Relaxed structures: amorphous As30Ge9Se61

A learned potential made each cell by melting and quenching, and DFT then relaxed it at 0 K.

A cell of the glass, with its volume free (As30Ge9Se61), relaxed in r2SCAN+rVV10:
100
Lattice="14.3299 0 0 0 14.3299 0 0 0 14.3299" pbc="T T T"
As 13.358 6.635 0.102
Se 8.732 14.121 0.061
Se 11.273 2.512 0.197
Se 7.746 3.701 0.234
Se 12.665 13.527 0.277
Se 0.122 4.496 0.374
As 0.603 13.168 0.452
Se 4.384 2.394 0.588
Se 11.03 6.399 0.595
Se 4.334 13.013 0.8
Se 2.784 9.343 0.926
As 0.433 9.63 1.361
As 3.221 5.511 1.649
As 6.031 14.298 2.131
As 10.47 3.411 2.338
Se 13.97 7.546 2.264
Se 10.67 12.228 2.422
As 13.691 1.71 2.462
As 1.007 4.845 2.612
Ge 3.271 7.78 2.693
Se 5.62 8.295 2.783
As 12.992 11.979 2.822
Se 9.49 9.078 2.913
Se 1.581 2.452 2.975
Se 6.935 12.316 3.218
Se 9.423 1.426 3.33
Se 4.591 4.472 3.324
Se 8.277 5.606 3.252
Se 12.49 3.436 3.656
Ge 6.067 6.237 3.816
Se 1.77 11.294 3.994
Se 4.926 1.012 4.067
Se 13.443 14.148 4.171
As 10.243 10.842 4.378
Ge 9.116 7.409 4.552
Se 2.134 8.03 4.649
Se 12.614 10.5 4.71
As 1.533 13.647 4.669
Se 11.222 6.735 5.424
As 7.127 13.471 5.373
Se 9.219 2.354 5.471
Se 4.753 13.628 5.661
Se 5.978 6.273 6.18
Se 1.962 4.838 6.316
Ge 2.027 10.852 6.307
As 7.501 8.11 6.398
Se 0.041 1.991 6.48
Se 4.319 10.275 6.612
Se 10.738 1.14 6.801
Se 7.678 11.565 6.792
Se 1.353 13.05 6.977
As 12.259 2.957 7.265
Se 0.656 9.122 7.261
As 10.922 8 7.459
As 2.864 6.581 7.682
Se 3.193 1.635 8.009
As 1.38 3.245 8.053
Se 8.763 7.157 8.202
As 9.079 12.695 8.444
Se 12.395 6.419 8.494
Se 7.374 0.051 8.761
As 4.792 10.972 8.892
Se 4.61 5.333 8.981
Se 13.073 0.161 9.316
Se 13.362 11.253 9.424
Se 5.1 8.656 9.52
Se 12.649 2.502 9.59
Se 1.304 6.395 9.618
As 0.936 9.751 9.573
Se 2.57 11.568 9.649
Se 6.21 2.934 9.822
Se 8.544 10.805 9.888
Ge 4.036 2.008 10.18
Ge 3.104 5.423 10.776
As 12.511 7.259 10.772
As 7.353 1.085 10.922
Se 9.517 2.166 11.254
Se 10.161 7.357 11.324
As 6.757 8.81 11.315
Se 4.403 14.304 11.44
Se 2.59 3.246 11.594
Ge 13.303 11.882 11.698
Se 12.503 14.086 11.706
Se 12.671 5.072 11.826
Se 7.009 6.448 11.974
As 9.48 11.621 12.005
Se 3.39 6.784 12.662
As 10.425 5.408 12.756
Se 1.17 11.552 12.817
As 7.444 12.878 12.76
Se 5.297 9.907 12.881
Se 12.266 10.172 12.976
As 5.715 3.501 13.243
As 0.189 9.267 13.237
Se 1.305 0.673 13.433
Se 8.916 9.824 13.509
Ge 9.139 2.014 13.586
Ge 3.673 0.479 13.687
As 5.404 6.01 13.748
As 6.947 10.969 14.322

A cell of the glass, with its volume free (As30Ge9Se61), relaxed in r2SCAN+rVV10:
100
Lattice="14.3566 0 0 0 14.3566 0 0 0 14.3566" pbc="T T T"
Se 10.687 10.037 0.186
Se 5.704 12.692 0.302
As 12.541 13.432 0.758
Ge 4.33 0.199 0.855
Se 10.913 6.656 1.092
Ge 9.287 8.377 1.144
Se 7.326 4.849 1.15
Se 1.665 5.774 1.322
Se 11.029 0.531 1.91
As 8.845 3.162 1.937
As 1.097 3.567 2.05
Se 7.499 1.129 2.372
Se 4.52 7.52 2.516
Se 12.677 11.755 2.453
Se 13.131 3.989 2.726
Se 0.912 8.516 2.971
Se 3.968 0.4 3.24
Ge 12.58 1.697 3.222
Se 8.435 8.559 3.33
Se 1.983 11.954 3.318
As 6.872 5.495 3.437
As 2.378 6.695 3.443
Se 5.374 10.933 3.435
Se 0.324 0.64 3.524
Ge 5.765 1.886 3.752
Se 4.902 4.051 3.758
Se 8.818 4.156 4.133
As 14.155 12.69 4.098
Se 12.003 8.888 4.419
As 9.982 10.167 4.395
As 5.384 8.756 4.456
Ge 1.702 10.009 4.656
As 5.589 12.61 5.166
As 8.991 1.377 5.535
Se 11.643 1.986 5.482
Se 3.46 8.943 5.864
Se 6.358 1.177 6.041
Se 3.406 12.96 6.264
As 11.876 14.04 6.284
Se 10.726 6.048 6.479
Se 0.197 7.146 6.481
Se 0.294 10.668 6.504
Se 9.536 13.536 6.486
Se 2.815 4.603 6.552
Se 9.434 9.512 6.644
As 11.578 8.307 6.738
Se 13.764 3.814 7.068
Se 6.575 11.562 7.159
Se 6.574 5.116 7.383
Se 9.235 2.792 7.498
As 6.893 2.799 7.939
As 0.98 5.395 7.924
As 1.062 8.872 7.951
Se 11.961 4.912 8.116
Ge 4.618 12.396 8.21
Ge 4.366 5.13 8.265
As 0.319 14.192 8.294
As 3.425 1.558 8.493
Se 12.335 0.305 8.586
As 5.244 8.856 8.899
Se 3.591 10.574 9.383
Se 1.285 1.597 9.628
Se 3.746 7.029 9.565
Se 13.635 9.162 9.598
Se 0.727 12.31 9.742
Se 4.81 14.259 9.704
Se 4.15 3.395 9.922
Se 8.864 14.34 10.23
Se 9.581 4.76 10.49
Se 8.294 8.275 10.723
Se 11.306 11.357 10.809
As 13.902 7.165 10.922
As 7.545 3.634 11.092
Se 13.247 3.845 11.133
As 6.071 8.943 11.275
As 10.982 2.932 11.448
Ge 13.401 12.296 11.432
Se 6.573 11.262 11.555
Ge 10.544 13.432 11.653
Se 12.688 0.153 11.956
Se 11.788 7.703 11.986
Se 6.391 5.467 12.116
As 1.643 10 12.07
As 7.607 0.182 12.273
As 3.35 1.607 12.579
As 8.405 6.739 12.614
Se 1.251 7.706 12.591
As 4.506 12.048 12.632
Se 2.004 3.613 12.742
Se 8.413 2.383 13.011
Se 14.243 11.133 13.33
As 13.244 4.673 13.406
Se 3.492 10.084 13.625
Se 11.12 3.529 13.735
Se 9.29 13.413 13.667
Se 2.238 0.021 14.074
Se 5.04 2.215 14.222
As 0.304 2.765 14.172
Se 7.257 8.112 14.277
As 12.335 8.268 14.293

A cell of the glass, with its volume free (As30Ge9Se61), relaxed in r2SCAN+rVV10:
100
Lattice="14.3511 0 0 0 14.3511 0 0 0 14.3511" pbc="T T T"
Se 9.588 5.879 0.232
Se 2.167 14.028 0.241
Se 13.64 11.956 0.309
Ge 7.341 5.063 0.418
Se 5.888 6.935 0.498
Se 8.277 0.836 0.687
Se 2.59 10.313 0.676
As 1.989 3.034 0.863
As 13.844 9.81 1.332
As 7.045 11.806 1.338
Se 5.065 13.163 1.581
As 12.544 2.355 2.113
Se 1.536 4.969 2.253
Se 3.778 2.304 2.374
As 6.996 3.563 2.419
Se 11.661 9.883 2.417
Ge 9.975 5.76 2.553
Se 0.229 1.269 2.694
As 4.749 6.623 2.658
Se 8.789 12.508 2.887
Se 12.311 5.959 2.984
Se 9.239 3.631 3.302
As 10.891 0.962 3.44
Se 5.511 8.727 3.568
Se 12.01 13.206 3.588
Se 9.147 7.621 3.799
Se 1.207 12.292 3.799
As 2.998 3.998 3.931
Se 6.364 5.343 3.893
Ge 11.491 7.998 3.899
Se 1.082 8.737 4.096
Se 5.416 11.697 4.408
As 14.046 14.076 4.505
As 14.182 10.624 4.902
Ge 7.739 11.991 4.939
Se 11.779 2.177 5.387
Se 1.372 2.932 5.439
As 3.996 9.15 5.448
Se 3.52 0.335 5.753
Se 3.43 6.786 5.81
As 1.063 7.276 6.03
Se 12.232 8.333 6.155
Se 8.903 10.391 6.213
Ge 5.157 13.065 6.333
Se 7.422 13.885 6.374
Se 6.438 2.968 6.733
As 11.434 0.341 6.903
Se 9.83 5.179 6.853
Ge 4.339 1.955 7.249
Se 6.469 6.691 7.18
As 0.77 11.004 7.191
Se 2.639 3.643 7.314
Ge 11.823 6.289 7.405
Se 5.372 9.567 7.459
Se 13.515 4.698 7.925
As 8.732 7.065 7.932
Se 1.302 8.808 7.918
Se 12.826 11.379 7.912
Se 4.191 11.585 7.919
Se 13.39 0.8 8.225
As 9.363 11.885 8.175
Se 9.762 1.339 8.344
As 6.669 2.867 9.138
Se 5.086 1.009 9.31
As 5.861 6.557 9.544
Se 10.084 9.995 9.533
As 13.52 13.068 9.485
Se 11.712 7.251 9.582
Se 7.467 12.161 9.638
Se 4.88 4.371 9.826
Se 8.181 6.122 10.104
As 13.214 5.456 10.231
As 7.766 9.824 10.193
Se 1.173 2.813 10.296
As 10.963 1.1 10.406
Se 11.429 13.07 10.66
Se 2.295 6.289 10.81
Se 11.451 4.112 11.325
Se 8.751 0.924 11.443
Se 0.094 1.355 11.794
Se 3.931 8.995 11.757
Ge 1.864 4.313 12.029
Se 0.259 8.945 12.181
Se 4.441 12.297 12.241
Se 11.493 9.418 12.571
Se 7.694 9.55 12.583
Ge 12.971 2.943 12.755
Se 7.069 3.74 12.806
As 2.232 7.687 12.804
As 9.054 2.402 13.319
Se 3.586 3.672 13.492
Se 0.015 4.714 13.564
As 1.452 11.901 13.586
As 4.616 10.361 13.669
Se 10.12 12.276 13.758
As 7.884 13.165 13.765
As 4.445 14.162 13.793
As 13.074 8.197 13.9
As 9.639 9.94 14.031
Se 12.077 1.348 14.29

A cell of the glass, with its volume free (As30Ge9Se61), relaxed in r2SCAN+rVV10:
100
Lattice="14.3412 0 0 0 14.3412 0 0 0 14.3412" pbc="T T T"
As 0.882 8.12 0.019
Se 7.127 11.544 0.005
Se 13.751 0.213 0.177
Se 9.94 4.612 0.421
As 11.117 10.046 0.379
Se 9.717 13.455 0.493
Se 7.767 7.478 0.642
As 7.524 2.146 0.945
Se 2.538 2.896 1.196
Se 0.929 6.041 1.335
As 12.091 4.132 1.508
As 9.93 6.758 1.488
Se 12.915 10.904 1.744
As 2.964 0.69 2.076
Se 11.526 1.909 2.183
Se 5.674 10.106 2.551
Ge 6.789 8.007 2.729
Se 1.919 9.323 2.806
Se 8.028 0.832 2.918
Se 0.977 0.114 3.193
Se 12.858 7.502 3.153
Se 5.305 3.206 3.341
As 0.871 7.181 3.431
Se 8.518 4.499 3.623
Se 4.972 6.721 3.616
Se 9.626 11.274 3.637
Ge 4.027 8.931 3.833
As 12.04 11.127 3.975
As 4.236 1.222 4.173
Se 8.545 8.141 4.372
As 7.3 2.52 4.466
Se 12.009 14.206 4.522
As 11.612 2.295 4.584
Se 13.784 3.311 4.727
As 12.072 8.788 5.025
As 0.688 1.308 5.301
Se 2.704 2.591 5.396
As 8.291 6.041 5.465
As 5.658 11.521 5.595
Ge 9.186 11.878 5.958
Se 0.313 12.263 6.039
Se 4.038 9.803 6.056
Se 14.166 8.893 6.211
Se 8.272 14.08 6.243
Se 2.486 6.719 6.396
Se 10.398 6.288 6.576
As 0.04 6.501 6.636
Ge 12.577 13.277 6.658
Se 7.481 10.459 6.826
As 6.25 6.558 7.205
Se 11.105 11.456 7.296
Se 4.651 12.894 7.301
Se 8.868 3.287 7.8
Se 5.243 4.458 7.811
Ge 6.761 13.646 8.086
Se 12.611 0.676 8.198
As 1.266 11.623 8.206
Ge 3.072 5.445 8.301
Se 1.488 3.683 8.499
Ge 9.505 5.394 8.608
Se 13.829 6.877 8.917
Se 7.698 6.922 9.037
Se 5.924 1.263 9.133
Se 1.705 13.778 9.198
Se 13.559 11.337 9.385
Se 7.536 12.088 9.704
Ge 7.982 2.272 9.778
As 0.101 4.852 10.137
Se 3.221 7.062 10.073
As 13.773 13.797 10.061
Se 12.305 3.645 10.191
Se 9.56 0.601 10.276
Se 10.876 5.493 10.516
Se 10.805 9.311 10.953
Se 0.275 1.871 11.326
Se 7.147 9.159 11.372
As 7.742 13.797 11.437
Se 3.892 3.074 11.627
Se 7.752 3.547 11.748
As 5.625 4.772 11.713
Se 4.431 11.463 11.861
Se 11.517 12.67 11.911
As 2.112 6.201 12.053
Se 14.313 7.347 12.249
As 12.354 10.546 12.445
As 9.131 9.553 12.579
Se 2.796 0.048 12.769
As 9.088 12.195 12.818
As 12.78 1.734 12.885
As 0.605 13.344 12.86
As 5.741 9.961 13.218
Se 3.104 7.924 13.462
Se 9.305 1.209 13.892
As 3.679 12.463 13.908
Ge 4.319 2.826 13.978
Se 13.49 3.791 13.955
Se 5.546 4.861 14.143
Se 11.445 7.695 14.204
Se 5.694 0.901 14.33
Se 1.433 11.597 14.329

A cell of the glass, with its volume free (As30Ge9Se61), relaxed in r2SCAN+rVV10:
100
Lattice="14.324 0 0 0 14.324 0 0 0 14.324" pbc="T T T"
Se 7.933 12.647 0.243
As 1.765 12.462 0.33
As 10.703 6.021 0.503
As 3.917 9.067 0.554
Se 13.679 9.706 0.711
As 11.571 0.463 0.829
As 0.992 0.381 1.148
Se 8.38 6.102 1.16
Se 11.799 12.439 1.375
As 13.738 7.386 1.481
Se 8.803 2.288 1.839
Ge 6.442 2.667 1.864
Se 5.506 7.862 1.89
Se 11.469 7.26 2.415
Ge 8.172 11.942 2.506
Se 5.291 0.728 2.613
Se 9.028 9.73 2.638
Se 2.315 11.632 2.56
As 12.14 3.71 2.837
Ge 0.423 10.173 2.776
Se 12.283 1.266 3.055
Se 0.222 4.211 3.18
Se 0.869 7.881 3.346
Ge 6.749 9.321 3.257
Se 5.955 11.549 3.329
Se 5.745 4.067 3.65
Se 9.458 13.414 3.793
As 3.97 2.409 3.859
Se 13.159 11.011 4.324
Se 1.044 0.481 4.933
Se 11.272 4.268 5.03
Se 8.753 2.017 5.249
As 12.309 6.523 5.233
Se 6.954 8.067 5.264
As 7.717 14.175 5.295
Se 0.563 4.219 5.51
As 13.67 2.052 5.686
Se 10.246 7.593 5.783
Se 3.067 8.807 5.946
Se 4.198 5.604 6.108
Se 4.448 1.869 6.155
As 2.303 11.066 6.29
As 2.929 0.003 6.375
As 14.208 10.373 6.436
As 8.2 11.092 6.516
Ge 5.341 9.046 6.686
Se 8.074 5.06 6.977
As 11.121 9.374 7.158
Se 5.86 11.287 7.15
As 7.614 2.717 7.264
Se 8.77 13.282 7.325
Se 13.39 6.685 7.416
Se 13.481 12.493 7.36
Ge 5.936 5.718 7.755
Se 13.115 1.555 7.989
As 2.96 4.695 7.98
Se 9.152 9.915 8.412
Se 2.128 0.616 8.55
As 11.336 3.132 8.696
Se 5.97 7.902 8.68
Se 2.335 11.001 8.731
Se 9.209 1.981 8.922
Se 2.445 6.875 8.902
Ge 0.9 12.894 8.945
As 12.158 8.001 8.983
Se 5.753 14.278 8.984
Se 4.995 4.161 9.269
Se 10.155 6.768 9.448
Se 13.87 4.646 9.783
As 7.656 13.7 10.374
Se 6.674 11.489 10.547
As 12.07 12.468 10.605
Ge 1.308 5.922 10.701
As 4.655 0.91 10.919
Se 11.588 2.353 10.985
Se 0.006 13.319 11.089
As 13.911 2.937 11.494
Se 7.995 5.489 11.581
As 10.434 5.857 11.651
Se 3.46 13.239 11.677
Se 8.201 10.212 11.786
Se 2.619 4.291 11.869
Se 0.518 7.708 12.029
Se 12.27 10.541 11.992
Se 6.693 0.743 12.183
Se 10.596 13.51 12.288
Se 10.685 7.76 13.128
Se 3.97 7.174 13.359
Se 13.511 4.372 13.459
Se 5.009 10.71 13.478
As 10.671 11.509 13.624
Ge 7.853 4.55 13.741
Se 13.566 0.629 13.835
Se 9.346 2.694 13.901
As 1.537 4.538 13.991
As 1.687 7.05 13.991
As 7.303 10.323 14.01
As 3.926 13.625 14.017
Se 5.694 3.624 14.131
Se 2.731 1.484 14.239

A cell of the glass, with its volume free (As30Ge9Se61), relaxed in r2SCAN+rVV10:
100
Lattice="14.4165 0 0 0 14.4165 0 0 0 14.4165" pbc="T T T"
Se 2.333 1.36 0.057
Se 6.924 5.164 0.088
As 9.925 12.749 0.073
Se 5.669 13.682 0.089
Se 2.478 5.358 0.183
Se 2.551 11.76 0.241
Se 4.927 8.354 0.749
Se 11.35 5.585 0.809
As 9.592 7.105 1.195
Ge 2.113 13.817 1.361
Se 5.571 2.532 1.784
Se 1.712 8.779 1.836
Se 14.241 13.636 1.906
As 7.766 5.711 2.286
Ge 2.233 6.484 2.251
Se 8.38 10.955 2.252
As 13.877 8.183 2.554
Se 10.205 14.402 2.62
Se 8.784 3.572 2.707
Ge 10.911 4.551 2.913
As 10.527 8.235 3.192
Ge 3.909 1.858 3.325
Se 12.492 2.813 3.317
Se 0.156 5.963 3.264
Se 1.904 3.16 3.408
Se 3.379 13.968 3.385
Se 4.267 6.183 3.472
As 8.125 8.889 3.535
Ge 9.226 12.561 3.799
Se 4.723 10.434 4.062
As 2.328 10.763 4.386
As 11.103 1.266 4.546
Se 10.893 6.291 4.587
Se 13.843 9.316 4.713
Ge 3.35 4.458 4.806
Se 10.787 11.212 4.961
Se 13.081 14.368 5.035
Se 7.424 13.424 5.106
Se 5.007 2.778 5.239
Se 1.552 8.78 5.523
As 6.034 7.807 5.66
Se 8.009 9.241 5.901
Ge 11.824 12.85 6.325
As 0.286 4.282 6.424
As 4.959 11.032 6.398
Se 2.794 12.067 6.415
Se 2.41 5.417 6.727
Se 1.408 0.949 6.933
Se 6.537 5.751 6.921
As 8.161 12.59 7.241
Se 4.567 8.771 7.305
Se 9.398 3.754 7.389
Se 13.321 5.923 7.493
Se 12.567 2.055 7.596
Se 10.142 13.976 7.579
As 3.708 0.988 7.714
Se 13.235 11.59 7.739
As 8.719 6.026 7.872
As 0.405 2.674 8.292
Se 6.949 14.267 8.521
As 11.098 10.734 8.551
As 11.25 3.607 8.974
Se 11.385 8.38 8.966
Se 3.679 2.982 9.123
Se 0.65 8.457 9.152
Se 3.296 13.713 9.405
As 0.225 6.118 9.53
Se 3.032 10.68 9.692
Se 10.544 1.612 10.139
Se 7.699 5.772 10.098
As 5.392 10.818 10.182
As 5.527 13.37 10.278
As 2.719 8.378 10.39
As 8.435 2.49 10.799
Se 11.407 11.548 10.79
Se 13.869 0.364 10.931
As 12.503 8.515 11.126
As 2.996 1.912 11.172
Se 12.931 6.143 11.251
Se 9.285 4.701 11.434
As 9.509 10.176 11.381
As 13.754 2.704 11.659
Se 1.534 3.715 11.88
Se 5.095 6.764 11.953
Se 5.056 2.595 12.291
Se 0.494 13.363 12.496
Se 10.599 8.409 12.648
Se 1.789 8.634 12.598
Se 5.208 10.627 12.57
As 10.535 0.214 12.844
Se 8.258 1.065 12.773
Se 8.437 11.55 12.987
As 4.076 12.687 13.012
Ge 3.455 7.28 13.607
As 6.669 7.404 13.691
Se 11.002 2.313 13.974
Se 13.351 2.531 14.034
As 13.158 13.672 14.143
Ge 4.697 1.421 14.321
Se 11.987 11.545 14.306
